Relaxed structures from a DFT study of interstitial C at the metastable form of the coincidence interface of Si-terminated NiSi2(111) with N-terminated TiN(111)

They can include metastable forms and reference structures, such as a clean host or a free molecule. Learned potentials proposed many of the starting structures, and made any amorphous part.

A periodic cell (CN48Ni36Si72Ti36), relaxed in r2SCAN with the first 45 atoms held:
193
Lattice="9.52 3.2978 0 -7.616 6.5957 0 -0.0978 -0.2688 24.8727" pbc="T T T"
Ti 0.23 1.734 19.207
Ti 2.212 3.739 19.192
Ti -0.53 4.455 19.18
Ti 3.134 1.023 19.334
Ti -2.58 2.3 19.33
Ti -3.425 4.989 19.309
Ti -6.394 5.539 19.324
Ti 4.136 5.991 19.331
Ti 1.374 6.605 19.339
Ti 7.956 2.834 19.395
Ti 5.018 3.283 19.395
Ti -1.523 7.114 19.366
N 4.733 1.567 20.428
N 1.815 2.122 20.371
N -0.968 2.896 20.363
N 6.617 3.94 20.432
N 1.079 4.915 20.362
N 0.097 7.712 20.428
N 0.018 0.171 20.532
N 3.673 4.339 20.528
N -1.768 5.422 20.497
N -3.869 3.402 20.581
N -4.79 5.954 20.581
N 2.978 7.175 20.591
Si -5.063 4.414 21.464
Si 0.92 1.249 21.676
Si -1.271 4.122 21.666
Si 2.285 4.577 21.665
Si 6.45 4.294 22.107
Si 0.495 7.688 22.103
Si -3.096 7.839 22.106
Ni -3.22 3.271 22.644
Ni -4.995 6.576 22.648
Ni 2.54 6.683 22.647
Ni 0.652 3.313 22.863
Ni 8.339 3.252 22.881
Ni 4.474 3.402 22.885
Ni -1.339 6.583 22.905
Si -1.232 2.18 23.397
Si 2.574 2.246 23.407
Si 0.606 5.511 23.41
Si 6.363 2.216 23.459
Si -3.17 5.428 23.485
Si 4.391 5.565 23.486
Si 2.633 8.836 23.491
Si -3.088 3.556 0.071
Si -4.924 6.839 0.077
Si 2.666 6.908 0.077
Si 0.766 3.573 0.198
Si 4.538 3.612 0.214
Si 8.433 3.57 0.212
Si -1.172 6.818 0.229
Ni 2.679 2.419 0.924
Ni -1.18 2.484 0.907
Ni 6.474 2.472 0.919
Ni 0.793 5.801 0.932
Ni -3.075 5.717 0.982
Ni 4.542 5.802 0.97
Ni 2.715 9.064 0.984
Si 0.75 1.379 1.675
Si 2.66 4.646 1.675
Si -1.126 4.666 1.678
Si 6.46 4.68 1.679
Si -3.04 7.936 1.691
Si 0.781 7.981 1.702
Si -4.952 4.655 1.765
Si 2.682 2.434 3.244
Si -1.144 2.465 3.231
Si 6.487 2.46 3.253
Si -3.059 5.728 3.282
Si 0.778 5.772 3.253
Si 4.57 5.759 3.269
Si 2.696 9.043 3.285
Ni 0.754 1.368 3.993
Ni 2.666 4.625 3.99
Ni -1.12 4.66 3.997
Ni 6.491 4.663 3.999
Ni -3.025 7.933 4.02
Ni 0.778 7.971 4.039
Ni -4.948 4.623 4.106
Si -3.012 3.549 4.821
Si 0.766 3.547 4.804
Si 4.594 3.552 4.756
Si 8.386 3.571 4.816
Si -4.957 6.849 4.778
Si -1.115 6.846 4.804
Si 2.657 6.814 4.826
Si 0.763 1.345 6.348
Si -1.105 4.644 6.35
Si 2.685 4.607 6.335
Si 6.518 4.655 6.347
Si -4.947 4.596 6.416
Si -3.015 7.932 6.352
Si 0.782 7.943 6.382
Ni 4.63 3.549 7.028
Ni -2.984 3.542 7.131
Ni 0.775 3.533 7.105
Ni 8.396 3.569 7.13
Ni -4.96 6.817 7.051
Ni -1.099 6.83 7.102
Ni 2.65 6.758 7.129
Si 2.741 2.454 7.839
Si 6.505 2.444 7.916
Si 4.609 5.709 7.901
Si -3.025 5.769 7.86
Si 2.653 8.979 7.892
Si 0.739 5.687 8.044
Si -1.083 2.433 8.065
Si -5.054 6.893 9.396
Si 0.848 3.475 9.484
Si -2.947 3.636 9.5
Si 4.689 3.585 9.469
Si 2.607 6.611 9.529
Si -1.144 6.849 9.52
Si 8.369 3.572 9.593
Ni 2.908 2.453 10.06
Ni -3.132 5.931 10.094
Ni 0.758 1.319 10.238
Ni 6.519 2.418 10.157
Ni 4.708 5.748 10.165
Ni 2.533 8.784 10.152
Ni -1.251 2.567 10.401
Ni 0.599 5.628 10.383
Si -4.902 4.665 10.543
Si -2.948 8.079 11.225
Si 6.531 4.4 11.303
Si -1.509 4.942 11.327
Si 0.498 7.803 11.287
Si 2.602 3.498 11.923
C 1.244 4.864 11.946
Si 0.256 1.725 12.275
Si -6.308 5.553 12.291
Si 4.214 6.075 12.283
N 4.722 1.634 12.999
N 6.646 3.947 13.046
N 3.694 4.487 13.036
N -1.816 5.387 13.014
N 0.123 7.728 13.03
N 0.147 0.096 13.108
N 1.804 2.335 13.091
N 2.995 7.205 13.081
N -0.852 2.676 13.237
N -3.927 3.25 13.248
N 0.95 5.023 13.195
N -4.885 6.041 13.215
Ti 6.341 2.19 14.144
Ti -3.198 6.582 14.123
Ti -2.246 3.802 14.187
Ti -1.352 1.072 14.341
Ti 3.532 2.73 14.345
Ti -0.362 6.122 14.262
Ti 5.424 4.875 14.363
Ti 1.542 8.271 14.365
Ti 1.643 0.608 14.475
Ti 0.603 3.345 14.455
Ti -5.032 4.427 14.481
Ti 2.53 5.555 14.455
N -0.656 4.442 15.534
N -3.442 4.96 15.537
N -1.599 7.175 15.479
N 3.238 1.098 15.558
N 0.307 1.671 15.596
N -2.553 2.196 15.559
N 7.91 2.751 15.554
N 5.084 3.269 15.552
N 2.247 3.863 15.578
N -6.355 5.528 15.621
N 4.118 6.043 15.624
N 1.252 6.643 15.568
Ti -1.913 5.505 16.743
Ti 0.015 0.022 16.831
Ti 4.782 1.632 16.786
Ti 1.935 2.221 16.813
Ti -0.97 2.753 16.789
Ti -3.826 3.283 16.819
Ti 6.643 3.839 16.832
Ti 3.812 4.418 16.83
Ti 0.965 4.996 16.796
Ti -4.721 6.057 16.817
Ti 0.03 7.728 16.815
Ti 2.859 7.204 16.858
N 1.585 0.555 18.037
N 0.634 3.316 17.966
N -2.225 3.888 18.015
N 2.567 5.511 18.038
N -0.288 6.105 18.034
N -1.327 1.121 18.052
N 6.353 2.205 18.117
N 3.534 2.704 18.051
N -5.065 4.416 18.078
N 5.39 4.933 18.086
N -3.134 6.602 18.068
N 1.576 8.286 18.089

A periodic cell (CN48Ni36Si72Ti36), relaxed in r2SCAN with the first 45 atoms held:
193
Lattice="9.52 3.2978 0 -7.616 6.5957 0 -0.0978 -0.2688 24.8727" pbc="T T T"
Ti 0.23 1.734 19.207
Ti 2.212 3.739 19.192
Ti -0.53 4.455 19.18
Ti 3.134 1.023 19.334
Ti -2.58 2.3 19.33
Ti -3.425 4.989 19.309
Ti -6.394 5.539 19.324
Ti 4.136 5.991 19.331
Ti 1.374 6.605 19.339
Ti 7.956 2.834 19.395
Ti 5.018 3.283 19.395
Ti -1.523 7.114 19.366
N 4.733 1.567 20.428
N 1.815 2.122 20.371
N -0.968 2.896 20.363
N 6.617 3.94 20.432
N 1.079 4.915 20.362
N 0.097 7.712 20.428
N 0.018 0.171 20.532
N 3.673 4.339 20.528
N -1.768 5.422 20.497
N -3.869 3.402 20.581
N -4.79 5.954 20.581
N 2.978 7.175 20.591
Si -5.063 4.414 21.464
Si 0.92 1.249 21.676
Si -1.271 4.122 21.666
Si 2.285 4.577 21.665
Si 6.45 4.294 22.107
Si 0.495 7.688 22.103
Si -3.096 7.839 22.106
Ni -3.22 3.271 22.644
Ni -4.995 6.576 22.648
Ni 2.54 6.683 22.647
Ni 0.652 3.313 22.863
Ni 8.339 3.252 22.881
Ni 4.474 3.402 22.885
Ni -1.339 6.583 22.905
Si -1.232 2.18 23.397
Si 2.574 2.246 23.407
Si 0.606 5.511 23.41
Si 6.363 2.216 23.459
Si -3.17 5.428 23.485
Si 4.391 5.565 23.486
Si 2.633 8.836 23.491
Si -3.095 3.548 0.074
Si -4.929 6.831 0.078
Si 2.661 6.903 0.077
Si 0.753 3.565 0.197
Si 4.532 3.603 0.216
Si 8.427 3.562 0.214
Si -1.181 6.807 0.231
Ni 2.666 2.413 0.919
Ni -1.189 2.473 0.916
Ni 6.472 2.458 0.927
Ni 0.786 5.792 0.93
Ni -3.085 5.705 0.993
Ni 4.532 5.794 0.977
Ni 2.707 9.056 0.99
Si 0.742 1.37 1.685
Si 2.649 4.636 1.683
Si -1.133 4.656 1.684
Si 6.449 4.67 1.685
Si -3.054 7.93 1.688
Si 0.778 7.966 1.714
Si -4.966 4.645 1.78
Si -1.164 2.447 3.24
Si 2.658 2.419 3.24
Si 6.476 2.439 3.264
Si -3.078 5.714 3.296
Si 4.55 5.748 3.279
Si 0.767 5.754 3.253
Si 2.68 9.028 3.294
Ni 0.736 1.353 4.011
Ni -1.129 4.644 4.008
Ni 2.647 4.606 4.002
Ni 6.468 4.641 4.008
Ni -3.054 7.926 4.013
Ni -4.972 4.611 4.133
Ni 0.775 7.939 4.061
Si -3.035 3.53 4.819
Si 0.749 3.526 4.821
Si 4.571 3.535 4.772
Si 8.366 3.544 4.818
Si -4.975 6.837 4.797
Si -1.143 6.837 4.788
Si 2.649 6.787 4.872
Si 2.649 4.579 6.343
Si -3.055 7.924 6.338
Si 0.734 1.321 6.371
Si -1.139 4.63 6.353
Si 6.482 4.628 6.352
Si 0.777 7.903 6.415
Si -4.993 4.582 6.457
Ni -3.015 3.524 7.115
Ni 0.733 3.509 7.146
Ni 4.587 3.528 7.058
Ni 8.361 3.53 7.119
Ni -4.976 6.82 7.081
Ni -1.163 6.832 7.073
Ni 2.634 6.696 7.205
Si 2.698 2.44 7.83
Si 6.474 2.422 7.921
Si -3.057 5.741 7.857
Si -1.163 2.383 8.024
Si 0.655 5.701 7.972
Si 4.616 5.682 7.95
Si 2.655 8.986 7.959
Si 0.718 3.404 9.514
Si 4.717 3.53 9.502
Si -2.912 3.636 9.498
Si -1.248 6.836 9.48
Si -4.921 7.026 9.459
Si 8.345 3.463 9.584
Si 2.627 6.188 9.644
Ni 2.805 2.595 10.063
Ni -3.172 5.855 10.094
Ni 0.758 1.129 10.217
Ni 6.501 2.357 10.158
Ni 4.865 5.687 10.21
Ni 2.376 8.488 10.171
Ni 0.412 5.624 10.282
Ni -1.243 2.457 10.361
C 2.043 4.459 10.478
Si -4.984 4.606 10.459
Si -2.999 8.04 11.188
Si 6.547 4.328 11.324
Si 0.41 7.739 11.313
Si -1.517 4.944 11.361
Si 0.239 1.744 12.231
Si 2.141 4.067 12.261
Si -6.308 5.561 12.252
Si 4.257 6.116 12.293
N 4.7 1.627 12.967
N 1.781 2.436 12.952
N 3.669 4.562 13.041
N -1.843 5.39 13.043
N 0.152 0.112 13.081
N 6.635 3.931 13.067
N 3.009 7.224 13.088
N 0.105 7.718 13.053
N -0.869 2.667 13.236
N -4.892 6.056 13.199
N -3.906 3.263 13.27
N 1.038 4.95 13.26
Ti -3.198 6.579 14.12
Ti 6.325 2.179 14.157
Ti -2.244 3.796 14.209
Ti -0.299 6.066 14.182
Ti -1.351 1.068 14.332
Ti 3.541 2.726 14.27
Ti 0.593 3.359 14.448
Ti 5.41 4.886 14.377
Ti 1.545 8.286 14.358
Ti 1.631 0.608 14.465
Ti -5.027 4.451 14.478
Ti 2.519 5.6 14.486
N 3.238 1.109 15.532
N 5.075 3.264 15.537
N -0.651 4.438 15.537
N -3.439 4.965 15.543
N -1.577 7.155 15.456
N 0.306 1.665 15.594
N -2.556 2.19 15.563
N 7.906 2.752 15.552
N 2.256 3.863 15.578
N -6.353 5.545 15.619
N 4.129 6.059 15.637
N 1.247 6.659 15.577
Ti -1.905 5.514 16.737
Ti 0.01 0.026 16.83
Ti 4.769 1.644 16.772
Ti 1.938 2.215 16.804
Ti -0.962 2.744 16.789
Ti -3.823 3.297 16.831
Ti 6.643 3.837 16.826
Ti 3.822 4.412 16.831
Ti 0.963 4.999 16.799
Ti -4.714 6.065 16.814
Ti 0.031 7.727 16.811
Ti 2.868 7.21 16.863
N 1.584 0.556 18.034
N 3.531 2.704 18.047
N 0.637 3.315 17.963
N -2.217 3.89 18.015
N 2.569 5.513 18.036
N -0.285 6.107 18.037
N -1.329 1.118 18.055
N 6.349 2.204 18.111
N -5.06 4.424 18.082
N 5.392 4.934 18.085
N -3.132 6.605 18.062
N 1.575 8.286 18.091

A periodic cell (CN48Ni36Si72Ti36), relaxed in r2SCAN with the first 45 atoms held:
193
Lattice="9.52 3.2978 0 -7.616 6.5957 0 -0.0978 -0.2688 24.8727" pbc="T T T"
Ti 0.23 1.734 19.207
Ti 2.212 3.739 19.192
Ti -0.53 4.455 19.18
Ti 3.134 1.023 19.334
Ti -2.58 2.3 19.33
Ti -3.425 4.989 19.309
Ti -6.394 5.539 19.324
Ti 4.136 5.991 19.331
Ti 1.374 6.605 19.339
Ti 7.956 2.834 19.395
Ti 5.018 3.283 19.395
Ti -1.523 7.114 19.366
N 4.733 1.567 20.428
N 1.815 2.122 20.371
N -0.968 2.896 20.363
N 6.617 3.94 20.432
N 1.079 4.915 20.362
N 0.097 7.712 20.428
N 0.018 0.171 20.532
N 3.673 4.339 20.528
N -1.768 5.422 20.497
N -3.869 3.402 20.581
N -4.79 5.954 20.581
N 2.978 7.175 20.591
Si -5.063 4.414 21.464
Si 0.92 1.249 21.676
Si -1.271 4.122 21.666
Si 2.285 4.577 21.665
Si 6.45 4.294 22.107
Si 0.495 7.688 22.103
Si -3.096 7.839 22.106
Ni -3.22 3.271 22.644
Ni -4.995 6.576 22.648
Ni 2.54 6.683 22.647
Ni 0.652 3.313 22.863
Ni 8.339 3.252 22.881
Ni 4.474 3.402 22.885
Ni -1.339 6.583 22.905
Si -1.232 2.18 23.397
Si 2.574 2.246 23.407
Si 0.606 5.511 23.41
Si 6.363 2.216 23.459
Si -3.17 5.428 23.485
Si 4.391 5.565 23.486
Si 2.633 8.836 23.491
Si -3.067 3.596 0.067
Si -4.915 6.88 0.073
Si 2.683 6.946 0.076
Si 0.779 3.622 0.198
Si 8.445 3.613 0.209
Si 4.554 3.662 0.214
Si -1.158 6.868 0.227
Ni -1.163 2.529 0.907
Ni 2.691 2.468 0.922
Ni 6.488 2.521 0.924
Ni 0.807 5.856 0.932
Ni -3.059 5.77 0.976
Ni 4.574 5.861 0.967
Ni 2.728 9.109 0.976
Si 0.766 1.425 1.672
Si -1.112 4.719 1.664
Si 2.686 4.707 1.651
Si 6.479 4.732 1.69
Si -3.027 7.991 1.692
Si 0.798 8.04 1.708
Si -4.935 4.72 1.763
Si -1.124 2.547 3.228
Si 2.702 2.525 3.238
Si 0.81 5.868 3.249
Si 6.506 2.544 3.26
Si -3.035 5.823 3.273
Si 4.614 5.865 3.265
Si 2.717 9.134 3.276
Ni 2.719 4.737 3.949
Ni 0.771 1.45 3.988
Ni 6.515 4.747 4.023
Ni -1.093 4.751 3.977
Ni -3.014 8.025 4.023
Ni -4.921 4.744 4.107
Ni 0.804 8.07 4.054
Si 0.817 3.654 4.731
Si 4.613 3.647 4.768
Si -2.99 3.652 4.796
Si -1.096 6.942 4.783
Si 2.695 6.922 4.815
Si -4.944 6.96 4.81
Si 8.411 3.67 4.851
Si 0.788 1.484 6.34
Si -1.071 4.762 6.314
Si 2.755 4.761 6.291
Si -2.999 8.054 6.35
Si -4.918 4.761 6.417
Si 6.529 4.778 6.37
Si 0.819 8.089 6.393
Ni 0.872 3.696 6.989
Ni -2.967 3.689 7.085
Ni 4.638 3.664 7.054
Ni 2.705 6.914 7.125
Ni -4.945 6.998 7.111
Ni -1.071 6.955 7.074
Ni 8.42 3.72 7.2
Si 2.771 2.615 7.909
Si 6.479 2.556 7.918
Si -6.816 5.818 7.918
Si 4.648 5.836 7.904
Si -3.02 5.903 7.853
Si 0.792 5.851 7.938
Si -1.006 2.664 7.952
Si 0.987 3.701 9.304
Si -2.956 3.789 9.45
Si 8.308 3.378 9.55
Si 4.613 3.684 9.532
Si -1.22 6.932 9.456
Si -5.108 7.106 9.499
Si 2.578 6.679 9.569
Ni 6.382 2.424 10.149
Ni -3.197 6.084 10.086
Ni 0.577 1.464 10.183
Ni 2.743 2.701 10.211
Ni -0.952 3.327 10.24
Ni 0.488 5.691 10.23
Ni 4.742 5.851 10.159
Ni 2.564 8.867 10.169
Si -4.882 4.766 10.537
C -1.261 1.521 10.825
Si 4.537 1.565 11.241
Si 0.446 7.818 11.247
Si 6.599 4.249 11.433
Si -1.567 5.172 11.352
Si 2.218 3.799 12.181
Si 0.098 1.65 12.276
Si -6.314 5.534 12.327
Si 4.232 6.068 12.275
N 4.694 1.625 13.012
N 3.687 4.505 13.044
N 0.118 7.723 13.011
N 0.126 0.058 13.132
N 1.743 2.273 13.088
N 1.08 4.853 13.124
N -1.866 5.413 13.055
N 2.999 7.198 13.078
N 6.616 3.896 13.152
N -4.89 6.029 13.235
N -0.894 2.656 13.28
N -3.925 3.236 13.264
Ti -0.267 6.032 14.136
Ti 6.338 2.144 14.167
Ti -2.254 3.779 14.194
Ti -3.193 6.57 14.151
Ti 3.527 2.709 14.328
Ti -1.357 1.056 14.414
Ti 0.599 3.358 14.42
Ti 5.383 4.873 14.398
Ti 2.507 5.545 14.421
Ti 1.53 8.257 14.371
Ti 1.634 0.627 14.466
Ti -5.039 4.424 14.494
N -0.66 4.427 15.521
N -3.449 4.949 15.548
N -1.573 7.131 15.452
N 3.234 1.087 15.562
N 0.299 1.651 15.617
N -2.57 2.188 15.582
N 7.899 2.73 15.573
N 5.077 3.247 15.561
N 2.246 3.85 15.576
N -6.363 5.522 15.627
N 4.11 6.039 15.635
N 1.245 6.627 15.555
Ti -1.91 5.504 16.73
Ti 0.008 -0.008 16.846
Ti 4.762 1.629 16.795
Ti 1.925 2.201 16.811
Ti -0.968 2.747 16.798
Ti -3.824 3.282 16.834
Ti 6.637 3.826 16.845
Ti 3.809 4.41 16.837
Ti 0.957 4.985 16.78
Ti -4.728 6.051 16.826
Ti 0.021 7.71 16.803
Ti 2.857 7.174 16.856
N 1.579 0.549 18.041
N 0.634 3.315 17.966
N -2.223 3.887 18.017
N 2.561 5.501 18.04
N -0.287 6.095 18.032
N -1.328 1.115 18.056
N 6.349 2.193 18.116
N 3.527 2.697 18.051
N -5.069 4.41 18.08
N 5.386 4.927 18.09
N -3.135 6.598 18.066
N 1.573 8.27 18.091

A periodic cell (CN48Ni36Si72Ti36), relaxed in r2SCAN with the first 45 atoms held:
193
Lattice="9.52 3.2978 0 -7.616 6.5957 0 -0.0978 -0.2688 24.8727" pbc="T T T"
Ti 0.23 1.734 19.207
Ti 2.212 3.739 19.192
Ti -0.53 4.455 19.18
Ti 3.134 1.023 19.334
Ti -2.58 2.3 19.33
Ti -3.425 4.989 19.309
Ti -6.394 5.539 19.324
Ti 4.136 5.991 19.331
Ti 1.374 6.605 19.339
Ti 7.956 2.834 19.395
Ti 5.018 3.283 19.395
Ti -1.523 7.114 19.366
N 4.733 1.567 20.428
N 1.815 2.122 20.371
N -0.968 2.896 20.363
N 6.617 3.94 20.432
N 1.079 4.915 20.362
N 0.097 7.712 20.428
N 0.018 0.171 20.532
N 3.673 4.339 20.528
N -1.768 5.422 20.497
N -3.869 3.402 20.581
N -4.79 5.954 20.581
N 2.978 7.175 20.591
Si -5.063 4.414 21.464
Si 0.92 1.249 21.676
Si -1.271 4.122 21.666
Si 2.285 4.577 21.665
Si 6.45 4.294 22.107
Si 0.495 7.688 22.103
Si -3.096 7.839 22.106
Ni -3.22 3.271 22.644
Ni -4.995 6.576 22.648
Ni 2.54 6.683 22.647
Ni 0.652 3.313 22.863
Ni 8.339 3.252 22.881
Ni 4.474 3.402 22.885
Ni -1.339 6.583 22.905
Si -1.232 2.18 23.397
Si 2.574 2.246 23.407
Si 0.606 5.511 23.41
Si 6.363 2.216 23.459
Si -3.17 5.428 23.485
Si 4.391 5.565 23.486
Si 2.633 8.836 23.491
Si -3.092 3.562 0.071
Si -4.926 6.843 0.077
Si 2.665 6.911 0.075
Si 0.763 3.574 0.199
Si 4.537 3.618 0.213
Si 8.427 3.576 0.211
Si -1.17 6.823 0.228
Ni 2.681 2.425 0.923
Ni -1.189 2.488 0.91
Ni 6.472 2.475 0.92
Ni 0.794 5.802 0.931
Ni -3.073 5.725 0.979
Ni 4.54 5.809 0.973
Ni 2.708 9.068 0.973
Si 0.749 1.384 1.665
Si 2.661 4.649 1.679
Si -1.128 4.672 1.677
Si 6.452 4.681 1.684
Si -3.04 7.941 1.697
Si 0.778 7.983 1.698
Si -4.956 4.667 1.754
Si 2.684 2.442 3.243
Si -1.153 2.468 3.232
Si 6.479 2.464 3.255
Si -3.059 5.74 3.278
Si 0.779 5.775 3.251
Si 4.564 5.774 3.272
Si 2.685 9.054 3.272
Ni 0.753 1.377 3.972
Ni 2.668 4.631 4.001
Ni -1.119 4.667 3.996
Ni 6.475 4.664 4.008
Ni -3.027 7.939 4.031
Ni 0.772 7.971 4.033
Ni -4.957 4.654 4.086
Si 0.766 3.549 4.799
Si 4.583 3.549 4.787
Si -3.03 3.562 4.79
Si 8.385 3.576 4.793
Si 2.662 6.827 4.812
Si -4.963 6.868 4.79
Si -1.118 6.852 4.807
Si 0.762 1.355 6.323
Si -1.116 4.655 6.341
Si 6.489 4.652 6.349
Si -4.958 4.631 6.393
Si 2.679 4.613 6.352
Si -3.019 7.944 6.369
Si 0.78 7.938 6.373
Ni 0.762 3.527 7.1
Ni 4.601 3.54 7.075
Ni -3.02 3.564 7.079
Ni 8.396 3.565 7.09
Ni -1.1 6.831 7.113
Ni 2.663 6.781 7.113
Ni -4.974 6.858 7.078
Si -3.036 5.784 7.849
Si 6.504 2.447 7.92
Si 4.603 5.713 7.901
Si 2.652 8.986 7.876
Si -1.145 2.442 7.96
Si 2.711 2.475 7.953
Si 0.765 5.699 7.999
Si 0.716 3.476 9.444
Si -2.951 3.707 9.431
Si -5.041 6.906 9.412
Si 8.475 3.578 9.485
Si 2.667 6.654 9.522
Si -1.055 6.832 9.537
Si 4.712 3.552 9.553
Ni -3.082 5.969 10.087
Ni 2.623 8.851 10.143
Ni 2.919 2.433 10.229
Ni 6.626 2.41 10.151
Ni 4.779 5.752 10.157
Ni -1.326 2.504 10.264
Ni 0.765 5.596 10.305
Ni 0.868 1.418 10.49
Si -4.846 4.678 10.574
Si -2.865 8.096 11.229
Si 6.519 4.358 11.311
Si -1.415 4.934 11.3
Si 0.567 7.747 11.284
C 1.85 2.497 11.875
Si 1.962 4.44 11.904
Si -0.472 1.528 12.115
Si -6.336 5.618 12.291
Si 4.226 6.159 12.278
N 3.578 4.622 12.917
N 4.764 1.641 12.989
N -1.818 5.374 12.993
N 0.136 7.704 13.025
N 0.058 0.089 13.12
N 6.641 3.945 13.068
N 2.986 7.268 13.08
N 1.945 2.179 13.19
N -4.897 6.058 13.208
N -0.888 2.669 13.304
N -3.922 3.279 13.261
N 1.009 4.917 13.284
Ti -3.199 6.598 14.112
Ti 6.36 2.193 14.157
Ti -2.266 3.835 14.211
Ti -0.318 6.063 14.175
Ti 3.555 2.755 14.267
Ti 0.609 3.328 14.406
Ti 5.432 4.911 14.37
Ti 1.531 8.266 14.369
Ti 1.619 0.64 14.453
Ti -1.353 1.075 14.462
Ti -5.047 4.457 14.487
Ti 2.518 5.55 14.452
N 3.238 1.115 15.531
N 5.088 3.28 15.54
N -0.642 4.424 15.524
N -3.449 4.974 15.541
N -1.58 7.152 15.453
N 0.306 1.663 15.621
N -2.573 2.209 15.593
N 7.903 2.734 15.583
N 2.258 3.858 15.573
N -6.366 5.526 15.632
N 4.117 6.054 15.627
N 1.251 6.638 15.57
Ti -1.91 5.511 16.739
Ti 0.013 0.003 16.847
Ti 4.777 1.642 16.776
Ti 1.938 2.219 16.805
Ti -0.969 2.751 16.8
Ti -3.827 3.292 16.828
Ti 6.632 3.833 16.846
Ti 3.823 4.419 16.832
Ti 0.963 4.992 16.795
Ti -4.713 6.058 16.82
Ti 0.024 7.721 16.817
Ti 2.86 7.193 16.867
N 1.585 0.556 18.037
N 3.532 2.705 18.045
N 0.635 3.313 17.966
N -2.221 3.893 18.018
N 2.567 5.504 18.037
N -0.288 6.099 18.034
N -1.328 1.12 18.06
N 6.351 2.202 18.12
N -5.064 4.422 18.081
N 5.39 4.935 18.091
N -3.133 6.607 18.059
N 1.574 8.275 18.096
